Relaxed structures from a DFT study of BOC(CF3)(CHC(CF3)(O)) adsorbed on Cu(111)

They can include metastable forms and reference structures, such as a clean host or a free molecule. Learned potentials proposed many of the starting structures, and made any amorphous part.

A slab (BC5Cu100F6HO2), relaxed in rev-vdW-DF2 with the first 50 atoms held:
115
Lattice="12.7551 0 0 -6.3776 11.0463 0 0 0 25" pbc="T T F"
Cu 1.275 0.736 6
Cu 3.826 0.736 6
Cu 6.378 0.736 6
Cu 8.929 0.736 6
Cu 11.48 0.736 6
Cu 0 2.946 6
Cu 2.551 2.946 6
Cu 5.102 2.946 6
Cu 7.653 2.946 6
Cu 10.204 2.946 6
Cu -1.276 5.155 6
Cu 1.275 5.155 6
Cu 3.826 5.155 6
Cu 6.378 5.155 6
Cu 8.929 5.155 6
Cu -2.551 7.364 6
Cu 0 7.364 6
Cu 2.551 7.364 6
Cu 5.102 7.364 6
Cu 7.653 7.364 6
Cu -3.827 9.573 6
Cu -1.276 9.573 6
Cu 1.275 9.573 6
Cu 3.826 9.573 6
Cu 6.378 9.573 6
Cu 0 0 8.083
Cu 2.551 0 8.083
Cu 5.102 0 8.083
Cu 7.653 0 8.083
Cu 10.204 0 8.083
Cu -1.276 2.209 8.083
Cu 1.276 2.209 8.083
Cu 3.826 2.209 8.083
Cu 6.378 2.209 8.083
Cu 8.929 2.209 8.083
Cu -2.551 4.418 8.083
Cu 0 4.418 8.083
Cu 2.551 4.418 8.083
Cu 5.102 4.418 8.083
Cu 7.653 4.418 8.083
Cu -3.827 6.628 8.083
Cu -1.276 6.628 8.083
Cu 1.275 6.628 8.083
Cu 3.826 6.628 8.083
Cu 6.378 6.628 8.083
Cu -5.102 8.837 8.083
Cu -2.551 8.837 8.083
Cu 0 8.837 8.083
Cu 2.551 8.837 8.083
Cu 5.102 8.837 8.083
Cu -0.012 1.464 10.14
Cu 5.093 1.478 10.142
Cu 7.649 1.48 10.147
Cu 10.199 1.485 10.149
Cu 1.273 3.659 10.136
Cu 6.378 3.691 10.144
Cu 0.006 5.887 10.103
Cu 7.656 5.899 10.146
Cu -3.837 8.104 10.149
Cu -1.301 8.112 10.115
Cu 6.367 8.1 10.142
Cu -5.114 10.308 10.139
Cu -2.572 10.318 10.137
Cu -0.007 10.308 10.146
Cu 2.545 10.312 10.149
Cu 5.091 10.304 10.145
Cu 2.542 1.494 10.175
Cu -1.279 3.716 10.177
Cu 3.806 3.703 10.199
Cu 8.933 3.694 10.152
Cu -2.528 5.898 10.179
Cu 2.558 5.902 10.217
Cu 5.085 5.887 10.172
Cu 1.284 8.095 10.162
Cu 3.795 8.087 10.189
Cu 1.224 5.064 12.143
Cu -0.087 7.428 12.126
Cu 1.243 0.711 12.201
Cu 3.82 0.723 12.194
Cu 6.376 0.743 12.199
Cu 11.449 0.722 12.207
Cu 8.922 0.754 12.207
Cu -0.064 2.889 12.185
Cu 5.142 2.936 12.177
Cu 7.667 2.952 12.209
Cu 10.195 2.971 12.222
Cu 6.422 5.159 12.205
Cu 8.947 5.171 12.221
Cu -2.596 7.399 12.229
Cu 5.116 7.398 12.198
Cu 7.643 7.375 12.215
Cu -3.853 9.586 12.213
Cu -1.308 9.6 12.195
Cu 1.254 9.607 12.202
Cu 3.806 9.584 12.206
Cu 6.361 9.575 12.21
Cu 2.536 2.888 12.283
Cu 3.918 5.194 12.322
Cu -1.261 5.2 12.404
Cu 2.464 7.379 12.393
B 0.178 6.089 13.608
O 2.249 3.932 14.012
C 2.19 6.957 14.413
C 3.256 4.635 14.489
C 3.295 6.026 14.612
O 0.877 6.353 14.707
F 4.568 2.632 14.779
H 4.207 6.455 15.035
F 1.298 9.079 15.067
F 3.475 8.806 15.166
C 4.296 3.858 15.305
C 2.279 8.175 15.318
F 5.475 4.516 15.428
F 3.819 3.64 16.553
F 2.171 7.845 16.63

A slab (BC5Cu100F6HO2), relaxed in rev-vdW-DF2 with the first 50 atoms held:
115
Lattice="12.7551 0 0 -6.3776 11.0463 0 0 0 25" pbc="T T F"
Cu 1.275 0.736 6
Cu 3.826 0.736 6
Cu 6.378 0.736 6
Cu 8.929 0.736 6
Cu 11.48 0.736 6
Cu 0 2.946 6
Cu 2.551 2.946 6
Cu 5.102 2.946 6
Cu 7.653 2.946 6
Cu 10.204 2.946 6
Cu -1.276 5.155 6
Cu 1.275 5.155 6
Cu 3.826 5.155 6
Cu 6.378 5.155 6
Cu 8.929 5.155 6
Cu -2.551 7.364 6
Cu 0 7.364 6
Cu 2.551 7.364 6
Cu 5.102 7.364 6
Cu 7.653 7.364 6
Cu -3.827 9.573 6
Cu -1.276 9.573 6
Cu 1.275 9.573 6
Cu 3.826 9.573 6
Cu 6.378 9.573 6
Cu 0 0 8.083
Cu 2.551 0 8.083
Cu 5.102 0 8.083
Cu 7.653 0 8.083
Cu 10.204 0 8.083
Cu -1.276 2.209 8.083
Cu 1.276 2.209 8.083
Cu 3.826 2.209 8.083
Cu 6.378 2.209 8.083
Cu 8.929 2.209 8.083
Cu -2.551 4.418 8.083
Cu 0 4.418 8.083
Cu 2.551 4.418 8.083
Cu 5.102 4.418 8.083
Cu 7.653 4.418 8.083
Cu -3.827 6.628 8.083
Cu -1.276 6.628 8.083
Cu 1.275 6.628 8.083
Cu 3.826 6.628 8.083
Cu 6.378 6.628 8.083
Cu -5.102 8.837 8.083
Cu -2.551 8.837 8.083
Cu 0 8.837 8.083
Cu 2.551 8.837 8.083
Cu 5.102 8.837 8.083
Cu 2.545 1.473 10.147
Cu 1.272 3.683 10.144
Cu 3.82 3.684 10.143
Cu 6.37 3.684 10.149
Cu -0.006 5.892 10.15
Cu -1.283 8.106 10.147
Cu 6.372 8.105 10.129
Cu -2.562 10.314 10.148
Cu -0.008 10.314 10.145
Cu 5.097 10.312 10.127
Cu -0.007 1.473 10.153
Cu 5.095 1.474 10.152
Cu 7.646 1.475 10.153
Cu 10.197 1.473 10.153
Cu -1.282 3.682 10.151
Cu 8.921 3.685 10.153
Cu -2.558 5.894 10.153
Cu 2.546 5.912 10.182
Cu 5.098 5.902 10.153
Cu 7.646 5.896 10.155
Cu -3.835 8.104 10.154
Cu 1.284 8.099 10.181
Cu 3.807 8.098 10.165
Cu -5.118 10.307 10.158
Cu 2.554 10.312 10.15
Cu 1.267 0.743 12.213
Cu 3.813 0.743 12.214
Cu 6.361 0.748 12.219
Cu 8.911 0.752 12.222
Cu 11.466 0.751 12.22
Cu -0.014 2.947 12.211
Cu 2.537 2.947 12.207
Cu 5.091 2.945 12.213
Cu 7.642 2.951 12.216
Cu 10.192 2.952 12.215
Cu 1.252 5.14 12.199
Cu 3.826 5.138 12.197
Cu 6.372 5.149 12.215
Cu -1.293 5.155 12.211
Cu 8.918 5.159 12.22
Cu 5.117 7.346 12.229
Cu -2.569 7.37 12.216
Cu -0.033 7.365 12.191
Cu 7.649 7.368 12.229
Cu -3.838 9.582 12.215
Cu -1.293 9.582 12.206
Cu 1.253 9.605 12.194
Cu 3.808 9.612 12.239
Cu 6.373 9.588 12.243
Cu 2.525 7.372 12.351
B 5.059 8.809 13.627
O 2.64 7.436 14.466
O 5.185 8.851 14.971
F 0.094 7.187 15.201
C 2.269 8.165 15.412
F 0.199 9.365 15.392
C 0.769 8.192 15.786
C 4.448 9.204 16.031
C 3.118 8.98 16.226
F 12.202 0.014 16.516
F 0.592 8.092 17.126
H 2.685 9.407 17.129
C 5.309 9.925 17.05
F 6.349 9.151 17.435
F 4.607 10.265 18.15

A slab (BC5Cu100F6HO2), relaxed in rev-vdW-DF2 with the first 50 atoms held:
115
Lattice="12.7551 0 0 -6.3776 11.0463 0 0 0 25" pbc="T T F"
Cu 1.275 0.736 6
Cu 3.826 0.736 6
Cu 6.378 0.736 6
Cu 8.929 0.736 6
Cu 11.48 0.736 6
Cu 0 2.946 6
Cu 2.551 2.946 6
Cu 5.102 2.946 6
Cu 7.653 2.946 6
Cu 10.204 2.946 6
Cu -1.276 5.155 6
Cu 1.275 5.155 6
Cu 3.826 5.155 6
Cu 6.378 5.155 6
Cu 8.929 5.155 6
Cu -2.551 7.364 6
Cu 0 7.364 6
Cu 2.551 7.364 6
Cu 5.102 7.364 6
Cu 7.653 7.364 6
Cu -3.827 9.573 6
Cu -1.276 9.573 6
Cu 1.275 9.573 6
Cu 3.826 9.573 6
Cu 6.378 9.573 6
Cu 0 0 8.083
Cu 2.551 0 8.083
Cu 5.102 0 8.083
Cu 7.653 0 8.083
Cu 10.204 0 8.083
Cu -1.276 2.209 8.083
Cu 1.276 2.209 8.083
Cu 3.826 2.209 8.083
Cu 6.378 2.209 8.083
Cu 8.929 2.209 8.083
Cu -2.551 4.418 8.083
Cu 0 4.418 8.083
Cu 2.551 4.418 8.083
Cu 5.102 4.418 8.083
Cu 7.653 4.418 8.083
Cu -3.827 6.628 8.083
Cu -1.276 6.628 8.083
Cu 1.275 6.628 8.083
Cu 3.826 6.628 8.083
Cu 6.378 6.628 8.083
Cu -5.102 8.837 8.083
Cu -2.551 8.837 8.083
Cu 0 8.837 8.083
Cu 2.551 8.837 8.083
Cu 5.102 8.837 8.083
Cu 2.544 1.442 10.104
Cu 7.639 1.482 10.148
Cu 10.198 1.479 10.146
Cu 3.816 3.693 10.086
Cu 8.918 3.689 10.146
Cu 5.11 5.91 10.116
Cu 7.65 5.899 10.142
Cu -3.827 8.099 10.14
Cu 1.267 8.103 10.149
Cu 3.819 8.102 10.146
Cu 6.378 8.11 10.14
Cu -5.111 10.304 10.14
Cu -2.55 10.305 10.149
Cu 2.543 10.315 10.145
Cu 5.098 10.317 10.144
Cu -0.003 1.503 10.187
Cu 5.084 1.506 10.185
Cu -1.262 3.689 10.22
Cu 1.248 3.695 10.19
Cu 6.34 3.69 10.177
Cu -2.534 5.883 10.171
Cu 0.001 5.873 10.225
Cu 2.52 5.888 10.161
Cu -1.272 8.097 10.153
Cu -0.009 10.326 10.152
Cu 2.563 2.839 12.079
Cu 3.887 5.229 12.132
Cu 1.272 0.691 12.196
Cu 3.828 0.701 12.223
Cu 8.895 0.738 12.203
Cu 11.455 0.726 12.201
Cu 6.35 0.765 12.227
Cu 10.141 2.925 12.179
Cu 7.596 2.957 12.212
Cu 6.383 5.189 12.223
Cu 8.881 5.171 12.19
Cu -2.57 7.403 12.2
Cu 0.008 7.396 12.217
Cu 2.55 7.406 12.202
Cu 5.107 7.403 12.197
Cu 7.644 7.386 12.208
Cu -3.837 9.571 12.21
Cu -1.277 9.581 12.215
Cu 1.263 9.6 12.211
Cu 3.814 9.592 12.206
Cu 6.363 9.579 12.209
Cu -1.31 5.211 12.293
Cu 0.024 2.883 12.39
Cu 5.034 2.997 12.4
Cu 1.354 5.152 12.383
B 3.504 3.872 13.568
O -1.615 4.645 14.181
C 1.471 4.625 14.372
C 0.497 3.53 14.585
C -0.897 3.664 14.614
O 2.814 4.052 14.688
F 9.819 2.446 14.969
H 0.907 2.636 15.063
F 0.22 6.505 15.158
F 2.401 6.678 15.162
C 1.368 5.81 15.331
F 11.679 1.384 15.415
C 11.086 2.605 15.427
F 1.402 5.411 16.629
F 10.996 3.001 16.717

A slab (BC5Cu100F6HO2), relaxed in rev-vdW-DF2 with the first 50 atoms held:
115
Lattice="12.7551 0 0 -6.3776 11.0463 0 0 0 25" pbc="T T F"
Cu 1.275 0.736 6
Cu 3.826 0.736 6
Cu 6.378 0.736 6
Cu 8.929 0.736 6
Cu 11.48 0.736 6
Cu 0 2.946 6
Cu 2.551 2.946 6
Cu 5.102 2.946 6
Cu 7.653 2.946 6
Cu 10.204 2.946 6
Cu -1.276 5.155 6
Cu 1.275 5.155 6
Cu 3.826 5.155 6
Cu 6.378 5.155 6
Cu 8.929 5.155 6
Cu -2.551 7.364 6
Cu 0 7.364 6
Cu 2.551 7.364 6
Cu 5.102 7.364 6
Cu 7.653 7.364 6
Cu -3.827 9.573 6
Cu -1.276 9.573 6
Cu 1.275 9.573 6
Cu 3.826 9.573 6
Cu 6.378 9.573 6
Cu 0 0 8.083
Cu 2.551 0 8.083
Cu 5.102 0 8.083
Cu 7.653 0 8.083
Cu 10.204 0 8.083
Cu -1.276 2.209 8.083
Cu 1.276 2.209 8.083
Cu 3.826 2.209 8.083
Cu 6.378 2.209 8.083
Cu 8.929 2.209 8.083
Cu -2.551 4.418 8.083
Cu 0 4.418 8.083
Cu 2.551 4.418 8.083
Cu 5.102 4.418 8.083
Cu 7.653 4.418 8.083
Cu -3.827 6.628 8.083
Cu -1.276 6.628 8.083
Cu 1.275 6.628 8.083
Cu 3.826 6.628 8.083
Cu 6.378 6.628 8.083
Cu -5.102 8.837 8.083
Cu -2.551 8.837 8.083
Cu 0 8.837 8.083
Cu 2.551 8.837 8.083
Cu 5.102 8.837 8.083
Cu 2.548 1.477 10.14
Cu 7.646 1.478 10.148
Cu -1.284 3.687 10.149
Cu 1.272 3.685 10.143
Cu 3.825 3.688 10.146
Cu 6.37 3.687 10.149
Cu 8.92 3.686 10.149
Cu 3.821 8.103 10.126
Cu 6.37 8.103 10.129
Cu -5.114 10.304 10.15
Cu -0.019 1.468 10.176
Cu 5.098 1.478 10.151
Cu 10.21 1.466 10.184
Cu -2.559 5.897 10.153
Cu -0.005 5.897 10.152
Cu 2.547 5.897 10.152
Cu 5.097 5.905 10.157
Cu 7.645 5.896 10.156
Cu -3.834 8.104 10.155
Cu -1.283 8.105 10.153
Cu 1.271 8.107 10.154
Cu -2.558 10.314 10.15
Cu -0.008 10.315 10.152
Cu 2.548 10.31 10.151
Cu 5.095 10.326 10.163
Cu 1.29 0.74 12.185
Cu 3.821 0.745 12.212
Cu 6.359 0.746 12.22
Cu 8.893 0.745 12.204
Cu -0.004 2.973 12.188
Cu 2.544 2.956 12.2
Cu 5.09 2.953 12.214
Cu 7.638 2.956 12.214
Cu 10.184 2.971 12.202
Cu -1.288 5.169 12.212
Cu 1.267 5.166 12.208
Cu 3.817 5.158 12.213
Cu 6.364 5.159 12.215
Cu 8.914 5.166 12.221
Cu -2.562 7.372 12.222
Cu -0.014 7.37 12.215
Cu 2.531 7.366 12.221
Cu 5.086 7.359 12.243
Cu 7.647 7.366 12.228
Cu -3.83 9.58 12.218
Cu -1.29 9.58 12.217
Cu 1.248 9.581 12.217
Cu 3.774 9.568 12.227
Cu 6.392 9.57 12.234
Cu 11.474 0.753 12.35
B 5.072 8.887 13.622
O 11.513 0.633 14.487
O 5.059 8.764 14.969
F -0.145 2.942 15.213
C 12.359 0.569 15.402
F 1.683 1.754 15.406
C 0.381 1.85 15.791
C 5.815 9.196 15.988
C 6.303 10.453 16.178
F 6.749 7.06 16.349
C 6.078 8.065 16.964
H -5.813 10.595 17.048
F 0.372 2.038 17.134
F 4.917 7.553 17.43
F 6.813 8.471 18.019
